Relaxed structures from a DFT study of Ti(CH3CH(CH3)O)3(CH3C(CH3)O) adsorbed on Si/Ti-terminated C54-TiSi2(131) (axes a < b < c)

They can include metastable forms and reference structures, such as a clean host or a free molecule. Learned potentials proposed many of the starting structures, and made any amorphous part.

A slab (C12H27O4Si80Ti41), relaxed in rev-vdW-DF2 with the first 60 atoms held:
164
Lattice="15.1954 0 0 -5.8496 12.1247 0 0 0 27.5" pbc="T T F"
Si 11.738 0.119 6.04
Si 14.413 0.924 6
Ti 1.853 1.734 6.02
Si 4.489 2.544 6.04
Si 7.165 3.349 6
Ti 9.801 4.159 6.02
Si 12.437 4.969 6.04
Si -0.084 5.774 6
Ti 2.553 6.584 6.02
Si 5.189 7.394 6.04
Si 7.864 8.199 6
Ti 10.5 9.009 6.02
Si -2.059 9.819 6.04
Si 0.616 10.623 6
Ti 3.252 11.434 6.02
Si 3.791 0.17 6.575
Ti 6.427 0.98 6.595
Si 9.063 1.79 6.615
Si 11.738 2.595 6.575
Ti -0.821 3.405 6.595
Si 1.815 4.215 6.615
Si 4.49 5.019 6.575
Ti 7.126 5.83 6.595
Si 9.763 6.64 6.615
Si -2.758 7.444 6.575
Ti -0.122 8.255 6.595
Si 2.514 9.065 6.615
Si 5.189 9.869 6.575
Ti 7.826 10.679 6.595
Si -4.734 11.49 6.615
Si 10.264 0.332 8.302
Ti 12.9 1.142 8.322
Si 0.341 1.952 8.342
Si 3.016 2.757 8.302
Ti 5.652 3.567 8.322
Si 8.288 4.377 8.342
Si 10.963 5.181 8.302
Ti -1.596 5.992 8.322
Si 1.04 6.802 8.342
Si 3.715 7.606 8.302
Ti 6.351 8.417 8.322
Si 8.988 9.227 8.342
Si -3.533 10.031 8.302
Ti -0.897 10.842 8.322
Si 1.74 11.652 8.342
Ti 2.279 0.388 8.898
Si 4.915 1.198 8.918
Si 7.59 2.002 8.878
Ti 10.226 2.812 8.898
Si 12.862 3.623 8.918
Si 0.342 4.427 8.878
Ti 2.978 5.237 8.898
Si 5.614 6.048 8.918
Si 8.289 6.852 8.878
Ti 10.925 7.662 8.898
Si -1.634 8.473 8.918
Si 1.041 9.277 8.878
Ti 3.677 10.087 8.898
Si 6.313 10.898 8.918
Si 8.988 11.702 8.878
Si 14.046 2.157 10.626
Si 6.817 4.593 10.607
Si -0.447 7.008 10.613
Si 7.501 9.42 10.629
Si 0.239 11.876 10.623
Ti 8.724 0.557 10.663
Si 11.362 1.368 10.685
Ti 1.474 2.99 10.687
Si 4.109 3.788 10.689
Ti 9.451 5.38 10.652
Si 12.072 6.219 10.672
Ti 2.169 7.839 10.675
Si 4.827 8.644 10.659
Ti 10.111 10.246 10.698
Si -2.436 11.09 10.678
Si -3.083 8.724 11.144
Si 3.435 1.455 11.181
Ti 6.074 2.22 11.242
Si 11.412 3.851 11.179
Ti -1.17 4.635 11.206
Si 4.116 6.259 11.16
Si 9.422 7.862 11.202
Ti -0.491 9.496 11.151
Si 4.838 11.134 11.21
Ti 7.481 11.908 11.191
Si 0.72 0.621 11.266
Si 8.675 3.025 11.297
Si 1.418 5.472 11.31
Si 2.108 10.338 11.254
Ti 6.772 7.071 11.373
Si 3.372 8.86 12.808
Si 10.016 1.51 12.931
Ti 12.525 2.361 12.896
Ti 5.314 4.78 12.869
Si 7.978 5.508 12.921
Si 10.692 6.406 12.924
Ti -1.988 7.231 12.863
Si 0.554 8.033 12.936
Ti 5.956 9.623 12.902
Si -3.792 11.288 12.907
Ti -1.285 12.111 12.88
Si 7.2 0.712 12.971
Si -0.087 3.148 12.964
Si 2.752 4.04 12.968
Si 8.558 10.413 12.973
Ti 1.946 1.662 13.442
Si 5.146 7.203 13.409
Ti 10.665 8.92 13.385
Si 0.574 10.443 13.443
Si 14.494 0.757 13.484
Si 4.588 2.425 13.534
Si 7.253 3.188 13.536
Ti 9.947 4.03 13.451
Si 12.583 4.82 13.523
Si -0.057 5.62 13.467
Si -1.896 9.683 13.503
Si 6.092 12.053 13.513
Ti 2.586 6.588 13.643
Si 8.16 8.033 13.567
Ti 3.336 11.273 13.582
O 5.783 8.379 14.771
C 7.174 8.098 15.297
Ti 3.881 8.807 15.407
H 6.814 5.946 15.469
O 2.607 7.297 15.546
O 3.232 10.68 15.504
H 7.524 10.223 15.647
H 7.193 0.569 15.917
H 9.674 1.164 16.037
H 1.298 4.932 16.046
H -0.122 7.117 15.968
C 7.144 6.8 16.081
C 7.58 9.261 16.18
H 8.158 6.575 16.448
H 8.62 9.119 16.516
H 0.789 11.113 16.527
H 0.568 8.612 16.651
C 2.932 11.439 16.719
C 1.496 11.936 16.701
H 10.824 0.054 16.832
H 2.909 4.978 16.822
C 1.895 6.895 16.757
C 0.509 7.519 16.775
C 9.794 0.44 16.859
C 1.885 5.379 16.864
H 6.467 6.89 16.945
H 6.931 9.31 17.067
O 4.36 8.759 17.191
H 3.051 10.725 17.547
H 2.48 7.308 17.59
H 7.111 0.273 17.674
H 0.018 7.302 17.736
H 9.639 0.972 17.811
H 1.429 5.076 17.819
H 4.233 6.515 18.601
C 4.299 8.699 18.607
H 3.237 8.844 18.902
H 4.825 10.804 18.869
H 5.836 7.205 18.963
H 6.193 9.677 19.036
C 4.754 7.332 19.118
C 5.123 9.818 19.245
H 4.553 7.246 20.196
H 4.985 9.807 20.337

A slab (C12H27O4Si80Ti41), relaxed in rev-vdW-DF2 with the first 60 atoms held:
164
Lattice="15.1954 0 0 -5.8496 12.1247 0 0 0 27.5" pbc="T T F"
Si 11.738 0.119 6.04
Si 14.413 0.924 6
Ti 1.853 1.734 6.02
Si 4.489 2.544 6.04
Si 7.165 3.349 6
Ti 9.801 4.159 6.02
Si 12.437 4.969 6.04
Si -0.084 5.774 6
Ti 2.553 6.584 6.02
Si 5.189 7.394 6.04
Si 7.864 8.199 6
Ti 10.5 9.009 6.02
Si -2.059 9.819 6.04
Si 0.616 10.623 6
Ti 3.252 11.434 6.02
Si 3.791 0.17 6.575
Ti 6.427 0.98 6.595
Si 9.063 1.79 6.615
Si 11.738 2.595 6.575
Ti -0.821 3.405 6.595
Si 1.815 4.215 6.615
Si 4.49 5.019 6.575
Ti 7.126 5.83 6.595
Si 9.763 6.64 6.615
Si -2.758 7.444 6.575
Ti -0.122 8.255 6.595
Si 2.514 9.065 6.615
Si 5.189 9.869 6.575
Ti 7.826 10.679 6.595
Si -4.734 11.49 6.615
Si 10.264 0.332 8.302
Ti 12.9 1.142 8.322
Si 0.341 1.952 8.342
Si 3.016 2.757 8.302
Ti 5.652 3.567 8.322
Si 8.288 4.377 8.342
Si 10.963 5.181 8.302
Ti -1.596 5.992 8.322
Si 1.04 6.802 8.342
Si 3.715 7.606 8.302
Ti 6.351 8.417 8.322
Si 8.988 9.227 8.342
Si -3.533 10.031 8.302
Ti -0.897 10.842 8.322
Si 1.74 11.652 8.342
Ti 2.279 0.388 8.898
Si 4.915 1.198 8.918
Si 7.59 2.002 8.878
Ti 10.226 2.812 8.898
Si 12.862 3.623 8.918
Si 0.342 4.427 8.878
Ti 2.978 5.237 8.898
Si 5.614 6.048 8.918
Si 8.289 6.852 8.878
Ti 10.925 7.662 8.898
Si -1.634 8.473 8.918
Si 1.041 9.277 8.878
Ti 3.677 10.087 8.898
Si 6.313 10.898 8.918
Si 8.988 11.702 8.878
Ti 8.719 0.548 10.645
Si 14.057 2.16 10.623
Si 6.792 4.591 10.623
Si -0.43 7.004 10.6
Si 7.521 9.422 10.613
Si 0.25 11.853 10.615
Si 11.396 1.367 10.655
Ti 1.481 2.982 10.662
Si 4.115 3.81 10.671
Ti 9.43 5.4 10.684
Si 12.055 6.231 10.708
Ti 2.188 7.832 10.666
Si 4.825 8.651 10.691
Ti 10.124 10.247 10.666
Si -2.437 11.081 10.677
Si 3.443 1.453 11.16
Ti 6.05 2.21 11.153
Si 4.149 6.302 11.173
Ti 6.78 7.052 11.242
Si -3.109 8.726 11.16
Ti -0.482 9.486 11.21
Si 4.841 11.146 11.219
Ti 7.467 11.9 11.242
Si 0.724 0.614 11.264
Si 8.646 3.042 11.261
Si 11.366 3.845 11.253
Ti -1.175 4.632 11.255
Si 1.425 5.471 11.281
Si 9.385 7.873 11.297
Si 2.124 10.312 11.291
Si 9.928 1.497 12.72
Ti -1.912 7.325 12.835
Si 7.126 0.752 12.93
Si 0.005 3.166 12.929
Si 2.772 3.991 12.9
Ti 5.271 4.824 12.872
Si 0.679 8.049 12.937
Si 3.474 8.863 12.909
Ti 6.016 9.631 12.883
Si -3.792 11.255 12.899
Ti -1.288 12.101 12.867
Ti 12.499 2.355 12.961
Si 7.911 5.552 12.984
Si 10.781 6.314 13
Si 8.594 10.399 12.977
Si 14.563 0.779 13.424
Ti 1.966 1.642 13.432
Si 7.135 3.157 13.399
Ti 2.676 6.5 13.439
Ti 10.627 8.882 13.447
Si 4.641 2.409 13.522
Si 0.094 5.739 13.521
Si 7.975 8.03 13.522
Si -1.933 9.715 13.544
Si 0.647 10.499 13.455
Si 6.053 12.051 13.522
Si -2.308 5.019 13.604
Si 5.329 7.258 13.55
Ti 3.292 11.395 13.632
Ti 9.849 3.872 13.681
O 11.69 3.092 14.71
Ti 10.565 1.401 15.253
C 12.527 4.156 15.317
H -0.971 2.794 15.527
O 9.401 3.074 15.544
O 3.342 12.048 15.514
H 7.553 5.076 15.682
H 10.858 5.532 15.735
H 2.581 9.407 15.894
C -1.528 3.542 16.109
H 7.904 11.646 16.056
H 7.484 2.618 16.171
C 11.708 5.049 16.241
H 0.823 11.202 16.232
H -0.825 4.33 16.419
H 4.271 9.7 16.394
C 8.347 3.221 16.522
C 7.915 4.677 16.639
H 12.363 5.847 16.624
O 11.547 0.89 16.688
C 3.218 9.887 16.655
C 2.924 11.38 16.737
H 7.097 0.614 17.027
H 13.265 3.049 17.01
H 8.752 5.303 16.985
C 1.454 11.66 17.009
H 11.324 4.465 17.093
C 7.817 11.927 17.116
H 14.205 0.75 17.27
H 7.094 4.759 17.368
H 5.859 11.085 17.366
H 3.54 11.816 17.541
C 6.354 12.065 17.517
H 3.01 9.412 17.626
H 8.302 11.145 17.721
H 9.208 1.681 17.816
C 8.828 2.707 17.875
H 1.168 11.234 17.983
H 9.638 3.345 18.262
H 7.999 2.726 18.598
C 12.04 0.365 18.973
H 12.518 1.344 19.137
H 10.979 0.45 19.246
H 6.663 11.755 19.642

A slab (C12H27O4Si80Ti41), relaxed in rev-vdW-DF2 with the first 60 atoms held:
164
Lattice="15.1954 0 0 -5.8496 12.1247 0 0 0 27.5" pbc="T T F"
Si 11.738 0.119 6.04
Si 14.413 0.924 6
Ti 1.853 1.734 6.02
Si 4.489 2.544 6.04
Si 7.165 3.349 6
Ti 9.801 4.159 6.02
Si 12.437 4.969 6.04
Si -0.084 5.774 6
Ti 2.553 6.584 6.02
Si 5.189 7.394 6.04
Si 7.864 8.199 6
Ti 10.5 9.009 6.02
Si -2.059 9.819 6.04
Si 0.616 10.623 6
Ti 3.252 11.434 6.02
Si 3.791 0.17 6.575
Ti 6.427 0.98 6.595
Si 9.063 1.79 6.615
Si 11.738 2.595 6.575
Ti -0.821 3.405 6.595
Si 1.815 4.215 6.615
Si 4.49 5.019 6.575
Ti 7.126 5.83 6.595
Si 9.763 6.64 6.615
Si -2.758 7.444 6.575
Ti -0.122 8.255 6.595
Si 2.514 9.065 6.615
Si 5.189 9.869 6.575
Ti 7.826 10.679 6.595
Si -4.734 11.49 6.615
Si 10.264 0.332 8.302
Ti 12.9 1.142 8.322
Si 0.341 1.952 8.342
Si 3.016 2.757 8.302
Ti 5.652 3.567 8.322
Si 8.288 4.377 8.342
Si 10.963 5.181 8.302
Ti -1.596 5.992 8.322
Si 1.04 6.802 8.342
Si 3.715 7.606 8.302
Ti 6.351 8.417 8.322
Si 8.988 9.227 8.342
Si -3.533 10.031 8.302
Ti -0.897 10.842 8.322
Si 1.74 11.652 8.342
Ti 2.279 0.388 8.898
Si 4.915 1.198 8.918
Si 7.59 2.002 8.878
Ti 10.226 2.812 8.898
Si 12.862 3.623 8.918
Si 0.342 4.427 8.878
Ti 2.978 5.237 8.898
Si 5.614 6.048 8.918
Si 8.289 6.852 8.878
Ti 10.925 7.662 8.898
Si -1.634 8.473 8.918
Si 1.041 9.277 8.878
Ti 3.677 10.087 8.898
Si 6.313 10.898 8.918
Si 8.988 11.702 8.878
Si 14.048 2.158 10.624
Si 6.824 4.59 10.61
Si -0.449 7.01 10.612
Si 7.504 9.42 10.63
Si 0.24 11.88 10.622
Ti 8.73 0.556 10.665
Si 11.361 1.367 10.687
Ti 1.475 2.989 10.682
Si 4.1 3.778 10.696
Ti 9.444 5.385 10.661
Si 12.067 6.22 10.674
Ti 2.166 7.84 10.66
Si 4.828 8.645 10.673
Ti 10.12 10.247 10.683
Si -2.434 11.086 10.674
Si 4.13 6.258 11.148
Si -3.082 8.723 11.143
Si 3.431 1.446 11.186
Si 11.406 3.853 11.176
Ti -1.174 4.635 11.201
Si 9.421 7.867 11.211
Ti -0.49 9.5 11.155
Si 2.106 10.337 11.245
Si 4.844 11.127 11.223
Ti 7.484 11.91 11.18
Si 0.725 0.62 11.261
Ti 6.071 2.22 11.256
Si 8.678 3.026 11.302
Si 1.422 5.473 11.305
Ti 6.782 7.07 11.371
Si 3.339 8.879 12.813
Si 10.009 1.518 12.948
Ti 12.529 2.371 12.886
Ti 5.322 4.728 12.863
Si 10.69 6.41 12.923
Ti -1.99 7.232 12.863
Si 0.552 8.034 12.925
Si 8.581 10.413 12.928
Si -3.795 11.286 12.9
Ti -1.279 12.099 12.881
Si 7.204 0.698 12.975
Si -0.084 3.154 12.963
Si 2.744 4.025 12.963
Si 7.976 5.528 12.959
Ti 5.961 9.616 12.965
Si 5.065 7.149 13.284
Ti 1.933 1.653 13.446
Ti 10.665 8.922 13.386
Si 14.484 0.759 13.475
Si 4.57 2.403 13.545
Si 7.282 3.186 13.54
Ti 9.95 4.034 13.456
Si 12.588 4.823 13.518
Si -0.056 5.626 13.456
Si -1.898 9.681 13.505
Si 0.589 10.443 13.464
Si 6.085 12.081 13.482
Ti 2.572 6.58 13.647
Si 8.138 8.06 13.589
Ti 3.353 11.266 13.608
O 5.966 8.978 15.016
C 7.256 8.363 15.353
Ti 4.072 8.712 15.402
O 2.612 7.257 15.509
O 3.415 10.597 15.507
H 6.468 6.331 15.588
H 8.14 10.339 15.652
H -0.157 7.322 15.864
H 7.673 0.699 15.963
H 10.203 0.974 16.121
H 1.072 5.031 16.066
C 7.077 7.068 16.134
C 8.022 9.384 16.185
H 8.066 6.616 16.31
H 9.024 8.996 16.436
H 0.655 8.785 16.478
H 1.06 11.324 16.559
C 1.826 6.969 16.7
C 0.499 7.71 16.658
C 3.227 11.356 16.745
C 1.872 12.043 16.74
H 5.351 11.808 16.841
C 10.234 0.204 16.91
H 2.664 4.975 16.876
C 1.679 5.465 16.876
H 6.595 7.263 17.102
H 7.483 9.58 17.126
O 4.354 8.505 17.209
H 2.417 7.367 17.534
H -0.021 7.589 17.621
H 3.249 10.611 17.554
H 7.552 0.398 17.717
H 1.179 5.248 17.833
H 10.17 0.708 17.886
C 4.336 8.464 18.624
H 3.852 6.332 18.682
H 5.241 10.439 18.823
H 5.58 6.698 18.889
H 3.328 8.794 18.958
H 6.388 9.082 18.969
C 4.563 7.037 19.131
C 5.371 9.421 19.213
H 4.441 7.005 20.224
H 5.275 9.453 20.309

A slab (C12H27O4Si80Ti41), relaxed in rev-vdW-DF2 with the first 60 atoms held:
164
Lattice="15.1954 0 0 -5.8496 12.1247 0 0 0 27.5" pbc="T T F"
Si 11.738 0.119 6.04
Si 14.413 0.924 6
Ti 1.853 1.734 6.02
Si 4.489 2.544 6.04
Si 7.165 3.349 6
Ti 9.801 4.159 6.02
Si 12.437 4.969 6.04
Si -0.084 5.774 6
Ti 2.553 6.584 6.02
Si 5.189 7.394 6.04
Si 7.864 8.199 6
Ti 10.5 9.009 6.02
Si -2.059 9.819 6.04
Si 0.616 10.623 6
Ti 3.252 11.434 6.02
Si 3.791 0.17 6.575
Ti 6.427 0.98 6.595
Si 9.063 1.79 6.615
Si 11.738 2.595 6.575
Ti -0.821 3.405 6.595
Si 1.815 4.215 6.615
Si 4.49 5.019 6.575
Ti 7.126 5.83 6.595
Si 9.763 6.64 6.615
Si -2.758 7.444 6.575
Ti -0.122 8.255 6.595
Si 2.514 9.065 6.615
Si 5.189 9.869 6.575
Ti 7.826 10.679 6.595
Si -4.734 11.49 6.615
Si 10.264 0.332 8.302
Ti 12.9 1.142 8.322
Si 0.341 1.952 8.342
Si 3.016 2.757 8.302
Ti 5.652 3.567 8.322
Si 8.288 4.377 8.342
Si 10.963 5.181 8.302
Ti -1.596 5.992 8.322
Si 1.04 6.802 8.342
Si 3.715 7.606 8.302
Ti 6.351 8.417 8.322
Si 8.988 9.227 8.342
Si -3.533 10.031 8.302
Ti -0.897 10.842 8.322
Si 1.74 11.652 8.342
Ti 2.279 0.388 8.898
Si 4.915 1.198 8.918
Si 7.59 2.002 8.878
Ti 10.226 2.812 8.898
Si 12.862 3.623 8.918
Si 0.342 4.427 8.878
Ti 2.978 5.237 8.898
Si 5.614 6.048 8.918
Si 8.289 6.852 8.878
Ti 10.925 7.662 8.898
Si -1.634 8.473 8.918
Si 1.041 9.277 8.878
Ti 3.677 10.087 8.898
Si 6.313 10.898 8.918
Si 8.988 11.702 8.878
Si 14.068 2.151 10.616
Si 6.797 4.577 10.616
Ti 9.417 5.398 10.645
Si -0.444 7.007 10.624
Si 7.493 9.441 10.631
Si 0.271 11.855 10.599
Ti 8.739 0.556 10.662
Si 11.379 1.375 10.687
Ti 1.476 2.975 10.668
Si 4.109 3.807 10.678
Si 12.093 6.219 10.661
Ti 2.179 7.829 10.662
Si 4.814 8.659 10.672
Ti 10.127 10.254 10.693
Si -2.44 11.08 10.703
Ti 6.749 7.056 11.146
Si 3.437 1.452 11.158
Ti 6.064 2.211 11.209
Si 11.388 3.874 11.222
Ti -1.183 4.627 11.247
Si 4.141 6.302 11.16
Si -3.129 8.693 11.249
Ti -0.472 9.481 11.244
Si 4.851 11.152 11.172
Ti 7.485 11.9 11.248
Si 0.734 0.605 11.298
Si 8.671 3.035 11.283
Si 1.414 5.464 11.277
Si 9.359 7.89 11.255
Si 2.127 10.319 11.277
Si 10.625 6.338 12.735
Ti 4.637 0.055 12.83
Si 7.228 0.774 12.934
Si 10.02 1.585 12.889
Ti 12.561 2.363 12.884
Si 2.757 3.985 12.897
Ti 5.263 4.829 12.869
Si 7.83 5.605 12.933
Si 0.694 8 12.916
Si 3.466 8.841 12.902
Ti 5.966 9.675 12.876
Si -0.055 3.134 12.983
Ti -2.006 7.208 12.977
Si 8.608 10.413 13.031
Si -3.725 11.183 12.985
Ti 1.98 1.616 13.449
Si 7.196 3.223 13.448
Ti 2.665 6.493 13.434
Si 7.833 8.015 13.361
Ti 3.372 11.351 13.435
Si 14.522 0.768 13.53
Si 4.616 2.445 13.546
Si 0.046 5.622 13.472
Si 5.34 7.262 13.52
Si -1.657 9.87 13.548
Si 0.78 10.584 13.494
Si 6.032 12.107 13.547
Ti 9.835 4.107 13.631
Si 12.612 4.779 13.553
Ti 10.577 8.731 13.671
O -2.811 7.949 14.737
Ti 11.183 6.277 15.278
C -1.96 9.037 15.281
O 9.91 4.695 15.531
H -0.266 7.673 15.523
O 10.036 7.969 15.521
H -3.624 10.411 15.713
H 9.932 1.904 15.825
H 8.178 8.83 15.753
H 7.953 6.4 16.14
C -0.774 8.489 16.056
H 11.503 2.679 16.154
H -0.042 9.293 16.221
C -2.75 9.952 16.203
H 7.803 3.076 16.255
H -1.525 3.58 16.357
C 8.923 8.31 16.387
C 10.484 2.538 16.538
H -2.09 10.77 16.534
C 9.765 3.867 16.73
O 12.215 5.795 16.688
H -0.954 5.944 16.908
C 8.28 7.063 16.953
H -1.106 8.121 17.04
C 8.298 3.632 17.067
H -3.094 9.393 17.086
H 9.758 10.207 17.059
H 7.746 4.562 17.235
C -1.56 3.952 17.392
C -1.807 5.455 17.413
H 10.543 1.999 17.496
H 10.256 4.438 17.536
C 9.363 9.274 17.48
H 8.987 6.522 17.602
H 7.398 7.334 17.554
H 12.848 3.414 17.941
H -0.593 3.729 17.868
H 8.237 3.023 17.982
H 10.13 8.815 18.125
H 8.494 9.526 18.106
C -1.941 5.999 18.831
H -2.128 7.082 18.821
H 12.412 5.509 19.345
H -1.024 5.808 19.407
